Relaxed crystal structures

LiRh2Si2 (I4/mmm), relaxed in r2SCAN:
{"group": "I4/mmm", "cell": {"a": 4.017, "c": 9.575}, "sites": [["Li", "2a", 0, 0, 0], ["Rh", "4d", 0, 0.5, 0.25], ["Si", "4e", 0, 0, 0.3762]]}

Li3Rh2 (I4/mmm), relaxed in r2SCAN:
{"group": "I4/mmm", "cell": {"a": 3.207, "c": 13.101}, "sites": [["Li", "2a", 0, 0, 0], ["Li", "4d", 0, 0.5, 0.25], ["Rh", "4e", 0, 0, 0.4051]]}

Li4Rh (I4/mmm), relaxed in r2SCAN:
{"group": "I4/mmm", "cell": {"a": 4.574, "c": 6.821}, "sites": [["Rh", "2a", 0, 0, 0], ["Li", "4d", 0, 0.5, 0.25], ["Li", "4e", 0, 0, 0.3465]]}

Li2YRh2 (I4/mmm), relaxed in r2SCAN:
{"group": "I4/mmm", "cell": {"a": 3.553, "c": 13.143}, "sites": [["Y", "2a", 0, 0, 0], ["Li", "4d", 0, 0.5, 0.25], ["Rh", "4e", 0, 0, 0.3918]]}

Li2RhSi2 (I4/mmm), relaxed in r2SCAN:
{"group": "I4/mmm", "cell": {"a": 3.303, "c": 12.425}, "sites": [["Rh", "2a", 0, 0, 0], ["Li", "4d", 0, 0.5, 0.25], ["Si", "4e", 0, 0, 0.4058]]}
